Relaxed structures from a DFT study of these cases:
- the reaction OH* + AcOH → OAc* + H2O (AcOH = acetic acid) on hydroxylated monoclinic ZrO2(-111), with 4.5 bridging OH per nm²
- the reaction AcOH → OAc* + H* (by O-H scission; AcOH = acetic acid) on hydroxylated monoclinic ZrO2(-111), with 4.5 bridging OH per nm²
- acetic acid adsorbed on hydroxylated monoclinic ZrO2(-111), with 4.5 bridging OH per nm²

They can include metastable forms and reference structures, such as a clean host or a free molecule. Learned potentials proposed many of the starting structures, and made any amorphous part.

A slab (C2H14O79Zr36), relaxed in r2SCAN+rVV10 with the first 45 atoms held:
131
Lattice="11.9703 0 0 -4.9808 11.1149 0 0 0 30" pbc="T T F"
H 0.136 2.003 6.001
H 6.455 5.707 6.001
H 0.808 9.414 6
H 7.439 2.711 6.131
H 1.79 6.416 6.131
H -3.862 10.115 6.135
O -0.314 2.757 6.399
O 6.005 6.461 6.4
O 0.357 10.167 6.4
O 7.946 3.331 6.665
O 2.297 7.037 6.664
O -3.355 10.739 6.665
O 10.665 0.424 7.316
O 5.014 4.129 7.315
O -0.636 7.834 7.316
O 4.149 0.677 7.63
O 8.146 0.699 7.563
Zr 9.684 2.355 7.648
O -1.501 4.382 7.631
O 2.496 4.404 7.561
Zr 4.033 6.059 7.648
O -3.155 8.109 7.562
O 4.819 8.087 7.63
Zr -1.617 9.764 7.648
Zr 3.741 2.632 8.046
Zr -1.91 6.337 8.046
Zr 4.411 10.042 8.046
Zr 6.226 0.108 8.101
Zr 0.575 3.813 8.1
Zr 6.894 7.518 8.101
O 1.751 2.014 8.175
O 8.07 5.719 8.178
O 2.42 9.424 8.178
Zr 0.501 0.4 8.405
Zr 6.821 4.106 8.405
Zr 1.17 7.811 8.405
O 5.89 2.14 8.743
O 0.24 5.845 8.743
O 6.559 9.55 8.743
O -0.659 2.231 9.026
O 5.661 5.936 9.027
O 0.01 9.641 9.027
O 8.57 3.07 9.241
O 2.919 6.775 9.241
O -2.731 10.48 9.241
O 3.792 3.001 9.991
O -1.849 6.722 9.986
O 4.471 10.431 9.981
O 6.678 0.199 10.316
O 1.036 3.894 10.322
O 7.354 7.603 10.312
O 0.248 0.317 10.546
O 6.56 4.019 10.543
O 0.908 7.723 10.545
Zr 5.559 2.034 10.846
Zr 6.229 9.441 10.84
Zr -0.09 5.736 10.85
O 4.246 0.462 11.046
O -1.404 4.171 11.007
O 4.918 7.871 11.01
Zr -0.28 2.338 11.176
Zr 6.035 6.042 11.168
Zr 0.395 9.745 11.171
Zr 8.621 3.561 11.257
Zr 2.969 7.259 11.255
Zr -2.678 10.961 11.278
O 9.744 1.731 11.42
O 4.087 5.427 11.41
O -1.556 9.138 11.436
Zr 8.425 0.164 11.575
Zr 2.772 3.862 11.591
Zr -2.876 7.566 11.572
O 1.782 1.86 11.908
O 8.097 5.581 11.877
O 2.464 9.284 11.857
O 7.304 2.001 12.109
O 1.649 5.7 12.11
O -3.997 9.403 12.097
O 4.544 2.895 12.443
O -1.116 6.593 12.445
O 5.201 10.295 12.424
O -0.228 2.856 13.195
O 6.086 6.511 13.192
O 0.473 10.216 13.194
O 8.992 3.672 13.393
O 3.348 7.363 13.388
O -2.316 11.05 13.494
O 8.103 0.052 13.673
O 2.437 3.762 13.69
O -3.214 7.462 13.672
Zr 1.512 1.779 14.047
Zr 7.838 5.484 14.02
Zr 2.224 9.18 14.006
O 0.252 0.173 14.214
O 0.924 7.592 14.223
Zr 7.787 2.094 14.318
O 6.589 3.883 14.28
Zr 2.096 5.795 14.326
Zr -3.569 9.464 14.308
Zr 4.588 3.275 14.382
Zr -1.065 7.01 14.385
Zr 5.261 10.675 14.363
O 5.848 1.497 14.835
O 9.836 1.528 14.782
Zr -1.347 3.569 14.786
O 4.176 5.223 14.808
Zr 4.964 7.251 14.779
O 6.464 8.87 14.767
Zr -0.574 11.006 14.795
O 0.177 5.222 14.877
O -1.539 8.965 14.88
O 3.316 1.769 15.102
O -2.331 5.495 15.11
O 3.994 9.178 15.123
O 1.148 9.949 15.714
O 0.371 2.582 15.763
O 6.714 6.286 15.764
O 8.668 3.157 16.027
O 2.973 6.86 16.02
H 0.889 3.163 16.328
H 7.227 6.921 16.275
H 8.21 3.907 16.422
H 2.518 7.615 16.408
O -3.398 10.18 16.382
H 1.592 10.414 16.427
O -1.314 10.825 16.872
C -2.478 10.486 17.202
C -2.836 10.465 18.66
H 1.387 0.116 18.839
H -3.287 9.505 18.913
H -1.966 10.654 19.282

A slab (C2H14O79Zr36), relaxed in r2SCAN+rVV10 with the first 45 atoms held:
131
Lattice="11.9703 0 0 -4.9808 11.1149 0 0 0 30" pbc="T T F"
H 0.136 2.003 6.001
H 6.455 5.707 6.001
H 0.808 9.414 6
H 7.439 2.711 6.131
H 1.79 6.416 6.131
H -3.862 10.115 6.135
O -0.314 2.757 6.399
O 6.005 6.461 6.4
O 0.357 10.167 6.4
O 7.946 3.331 6.665
O 2.297 7.037 6.664
O -3.355 10.739 6.665
O 10.665 0.424 7.316
O 5.014 4.129 7.315
O -0.636 7.834 7.316
O 4.149 0.677 7.63
O 8.146 0.699 7.563
Zr 9.684 2.355 7.648
O -1.501 4.382 7.631
O 2.496 4.404 7.561
Zr 4.033 6.059 7.648
O -3.155 8.109 7.562
O 4.819 8.087 7.63
Zr -1.617 9.764 7.648
Zr 3.741 2.632 8.046
Zr -1.91 6.337 8.046
Zr 4.411 10.042 8.046
Zr 6.226 0.108 8.101
Zr 0.575 3.813 8.1
Zr 6.894 7.518 8.101
O 1.751 2.014 8.175
O 8.07 5.719 8.178
O 2.42 9.424 8.178
Zr 0.501 0.4 8.405
Zr 6.821 4.106 8.405
Zr 1.17 7.811 8.405
O 5.89 2.14 8.743
O 0.24 5.845 8.743
O 6.559 9.55 8.743
O -0.659 2.231 9.026
O 5.661 5.936 9.027
O 0.01 9.641 9.027
O 8.57 3.07 9.241
O 2.919 6.775 9.241
O -2.731 10.48 9.241
O 3.8 3.017 9.985
O -1.85 6.724 9.981
O 4.462 10.41 9.992
O 6.687 0.189 10.322
O 1.034 3.898 10.312
O 7.347 7.609 10.316
O 0.241 0.314 10.543
O 6.558 4.017 10.545
O 0.917 7.727 10.546
Zr -0.09 5.735 10.838
Zr 6.229 9.444 10.848
Zr 5.561 2.03 10.851
O 4.245 0.467 11.007
O -1.401 4.166 11.015
O 4.916 7.872 11.049
Zr -0.285 2.337 11.168
Zr 6.045 6.04 11.169
Zr 0.39 9.749 11.175
Zr 8.619 3.551 11.257
Zr 2.971 7.257 11.279
Zr -2.68 10.969 11.257
O 9.738 1.721 11.407
O 4.092 5.435 11.434
O -1.556 9.142 11.421
Zr 8.423 0.157 11.593
Zr 2.773 3.863 11.572
Zr -2.877 7.574 11.575
O 1.777 1.874 11.88
O 8.114 5.576 11.858
O 2.452 9.27 11.908
O 7.3 1.993 12.111
O 1.649 5.701 12.101
O -3.996 9.411 12.111
O 4.533 2.896 12.441
O -1.113 6.595 12.419
O 5.218 10.308 12.445
O -0.236 2.803 13.193
O 6.12 6.502 13.194
O 0.45 10.271 13.189
O 8.99 3.649 13.391
O -2.303 11.077 13.397
O 3.322 7.345 13.492
O 8.09 0.05 13.691
O 2.435 3.76 13.671
O -3.196 7.457 13.671
Zr 1.515 1.78 14.024
Zr 7.87 5.467 14.007
Zr 2.188 9.198 14.048
O 6.572 3.881 14.248
O 0.276 0.174 14.288
Zr 7.741 2.079 14.338
Zr 2.08 5.762 14.314
O 0.922 7.585 14.264
Zr -3.507 9.499 14.325
Zr 4.577 3.304 14.381
Zr -1.064 6.958 14.358
Zr 5.263 10.68 14.387
O 5.807 1.499 14.818
O 9.829 1.513 14.804
Zr -1.361 3.538 14.781
O 0.142 5.162 14.771
Zr 5.079 7.298 14.793
O -1.464 8.921 14.808
O 6.529 8.901 14.838
Zr -0.671 10.991 14.777
O 4.104 5.264 14.885
O 3.309 1.803 15.118
O -2.33 5.467 15.122
O 4 9.163 15.09
O 6.8 6.244 15.713
O 0.39 2.579 15.765
O 1.018 9.988 15.764
O 8.629 3.147 16.022
O -2.62 10.569 16.032
H 0.903 3.211 16.279
H 0.757 9.229 16.298
H 1.905 0.208 16.423
H 8.173 3.902 16.411
O 2.262 6.501 16.4
H 7.243 6.716 16.423
O 4.36 7.108 16.88
C 3.203 6.756 17.216
C 2.888 6.632 18.679
H 2.649 5.59 18.901
H 1.999 7.218 18.912
H 3.725 6.956 19.29

A slab (C2H16O80Zr36), relaxed in r2SCAN+rVV10 with the first 45 atoms held:
134
Lattice="11.9703 0 0 -4.9808 11.1149 0 0 0 30" pbc="T T F"
H 0.136 2.003 6.001
H 6.455 5.707 6.001
H 0.808 9.414 6
H 7.439 2.71 6.131
H 1.79 6.416 6.131
H -3.862 10.115 6.135
O -0.314 2.757 6.399
O 6.005 6.461 6.4
O 0.357 10.167 6.4
O 7.946 3.331 6.665
O 2.297 7.037 6.664
O -3.355 10.739 6.665
O 10.665 0.424 7.316
O 5.014 4.129 7.315
O -0.636 7.834 7.316
O 4.15 0.677 7.63
O 8.146 0.699 7.563
Zr 9.684 2.355 7.648
O -1.501 4.382 7.631
O 2.496 4.404 7.561
Zr 4.033 6.059 7.648
O -3.154 8.109 7.562
O 4.819 8.087 7.63
Zr -1.617 9.764 7.648
Zr 3.741 2.632 8.046
Zr -1.91 6.337 8.046
Zr 4.411 10.042 8.046
Zr 6.226 0.108 8.101
Zr 0.575 3.813 8.1
Zr 6.894 7.518 8.101
O 1.75 2.014 8.175
O 8.07 5.719 8.178
O 2.42 9.424 8.178
Zr 0.501 0.4 8.405
Zr 6.821 4.106 8.405
Zr 1.17 7.811 8.405
O 5.89 2.14 8.743
O 0.24 5.845 8.743
O 6.559 9.55 8.743
O -0.659 2.231 9.026
O 5.661 5.936 9.027
O 0.01 9.641 9.027
O 8.57 3.07 9.241
O 2.919 6.775 9.241
O -2.731 10.48 9.24
O 3.794 3.007 9.983
O -1.857 6.712 9.996
O 4.471 10.435 9.994
O 6.689 0.188 10.315
O 1.03 3.902 10.304
O 7.353 7.604 10.334
O 0.243 0.312 10.541
O 6.567 4.022 10.543
O 0.912 7.725 10.548
Zr 5.567 2.022 10.839
Zr -0.095 5.735 10.848
Zr 6.21 9.456 10.888
O 4.251 0.465 11.034
O -1.411 4.171 11.022
O 4.914 7.879 11.026
Zr -0.27 2.327 11.121
Zr 6.041 6.046 11.167
Zr 0.396 9.749 11.168
Zr 8.612 3.553 11.272
Zr 2.967 7.263 11.258
Zr -2.676 10.951 11.255
O 9.755 1.744 11.446
O 4.084 5.441 11.397
O -1.561 9.125 11.408
Zr 8.454 0.153 11.607
Zr 2.778 3.873 11.574
Zr -2.879 7.56 11.601
O 1.794 1.866 11.863
O 8.094 5.569 11.906
O 2.456 9.293 11.892
O 7.295 1.984 12.101
O 1.647 5.697 12.109
O -3.993 9.4 12.123
O 4.57 2.951 12.418
O -1.108 6.577 12.469
O 5.213 10.324 12.483
O -0.16 2.897 13.121
O 6.087 6.495 13.196
O 0.425 10.182 13.189
O 3.329 7.352 13.388
O -2.315 11.067 13.395
O 8.899 3.661 13.452
O 8.126 0.065 13.727
O 2.45 3.746 13.677
O -3.214 7.436 13.715
Zr 1.552 1.759 14.004
Zr 2.177 9.183 14.027
Zr 7.821 5.487 14.063
O 0.237 0.213 14.235
Zr 7.705 2.035 14.349
Zr 2.148 5.797 14.326
O 0.935 7.584 14.312
Zr -3.581 9.487 14.332
Zr 4.57 3.245 14.367
Zr -1.061 6.963 14.411
Zr 5.237 10.736 14.529
O 5.704 1.433 14.625
Zr -1.232 3.584 14.629
O 6.606 3.853 14.56
O 6.47 8.899 14.748
O 4.183 5.216 14.8
Zr 4.969 7.285 14.774
O -1.479 8.909 14.81
Zr -0.698 10.939 14.771
O 9.789 1.736 14.876
O 0.222 5.199 14.86
O -2.319 5.391 15.129
O 3.968 9.164 15.085
O 3.284 1.779 15.152
O 0.402 2.581 15.729
O 6.675 6.336 15.775
O 1.083 10.046 15.755
O 3.035 6.852 16.038
O -2.699 10.551 16.017
H 0.923 3.245 16.194
H 1.649 10.718 16.163
H 6.422 5.579 16.314
H 1.821 0.194 16.396
H 2.59 7.611 16.433
O 7.729 1.667 16.454
O 5.52 10.93 16.727
H 6.916 1.796 16.95
H 8.855 1.57 17.21
C 10.601 0.665 17.63
O 9.726 1.575 17.87
H -4.528 10.919 18.34
H 0.373 1.586 18.386
C -0.184 0.661 18.544
H 11.456 0.653 19.582

A slab (H12O78Zr36), relaxed in r2SCAN+rVV10 with the first 45 atoms held:
126
Lattice="11.9703 0 0 -4.9808 11.1149 0 0 0 30" pbc="T T F"
H 0.136 2.003 6.001
H 6.455 5.707 6.001
H 0.808 9.414 6
H 7.439 2.71 6.131
H 1.79 6.416 6.131
H -3.862 10.115 6.135
O -0.314 2.757 6.399
O 6.005 6.461 6.4
O 0.357 10.167 6.4
O 7.946 3.331 6.665
O 2.297 7.037 6.664
O -3.355 10.739 6.665
O 10.665 0.424 7.316
O 5.014 4.129 7.315
O -0.636 7.834 7.316
O 4.15 0.677 7.63
O 8.146 0.699 7.563
Zr 9.684 2.355 7.648
O -1.501 4.382 7.631
O 2.496 4.404 7.561
Zr 4.033 6.059 7.648
O -3.154 8.109 7.562
O 4.819 8.087 7.63
Zr -1.617 9.764 7.648
Zr 3.741 2.632 8.046
Zr -1.91 6.337 8.046
Zr 4.411 10.042 8.046
Zr 6.226 0.108 8.101
Zr 0.575 3.813 8.1
Zr 6.894 7.518 8.101
O 1.75 2.014 8.175
O 8.07 5.719 8.178
O 2.42 9.424 8.178
Zr 0.501 0.4 8.405
Zr 6.821 4.106 8.405
Zr 1.17 7.811 8.405
O 5.89 2.14 8.743
O 0.24 5.845 8.743
O 6.559 9.55 8.743
O -0.659 2.231 9.026
O 5.661 5.936 9.027
O 0.01 9.641 9.027
O 8.57 3.07 9.241
O 2.919 6.775 9.241
O -2.731 10.48 9.24
O 3.789 3.015 9.979
O -1.86 6.703 10
O 4.473 10.432 9.99
O 6.679 0.179 10.303
O 1.027 3.905 10.307
O 7.36 7.597 10.333
O 0.243 0.308 10.541
O 6.567 4.03 10.54
O 0.912 7.724 10.547
Zr 5.563 2.027 10.837
Zr -0.097 5.734 10.85
Zr 6.227 9.443 10.86
O 4.25 0.462 11.041
O -1.409 4.166 11.041
O 4.919 7.883 11.021
Zr -0.27 2.328 11.126
Zr 6.042 6.043 11.176
Zr 0.391 9.742 11.17
Zr 8.608 3.541 11.285
Zr 2.969 7.271 11.259
Zr -2.676 10.951 11.258
O 9.758 1.732 11.443
O 4.085 5.451 11.404
O -1.568 9.121 11.405
Zr 8.422 0.169 11.58
Zr 2.776 3.879 11.572
Zr -2.876 7.554 11.612
O 1.792 1.867 11.863
O 8.098 5.553 11.927
O 2.459 9.297 11.887
O 7.29 1.986 12.06
O 1.651 5.708 12.112
O -3.997 9.395 12.128
O 4.561 2.962 12.404
O -1.102 6.585 12.47
O 5.22 10.325 12.456
O -0.169 2.871 13.137
O 6.094 6.517 13.202
O 0.426 10.154 13.191
O 3.339 7.379 13.396
O -2.31 11.064 13.396
O 8.915 3.614 13.487
O 8.125 0.072 13.689
O 2.45 3.749 13.672
O -3.213 7.43 13.725
Zr 1.564 1.763 14.012
Zr 2.181 9.195 14.034
Zr 7.828 5.467 14.076
O 0.255 0.204 14.255
Zr 2.151 5.805 14.327
O 0.945 7.586 14.331
Zr -3.556 9.483 14.343
Zr 7.701 2.013 14.432
Zr 4.571 3.249 14.352
Zr -1.055 6.949 14.416
Zr 5.252 10.732 14.401
O 6.592 3.855 14.525
O 5.682 1.423 14.556
Zr -1.225 3.548 14.661
O 0.225 5.189 14.849
O 4.181 5.228 14.789
Zr 4.974 7.291 14.783
O -1.47 8.901 14.805
O 6.476 8.932 14.799
Zr -0.691 10.944 14.773
O 9.838 1.649 14.931
O -2.311 5.376 15.133
O 3.992 9.215 15.11
O 3.289 1.787 15.156
O 0.433 2.574 15.729
O 6.679 6.336 15.775
O 1.1 10.075 15.753
O 3.06 6.874 16.036
O -2.667 10.548 16.019
H 0.955 3.197 16.245
H 1.654 10.743 16.187
H 1.864 0.183 16.424
O 7.653 1.774 16.437
H 6.443 5.601 16.351
H 2.618 7.628 16.444
H 6.822 1.923 16.896
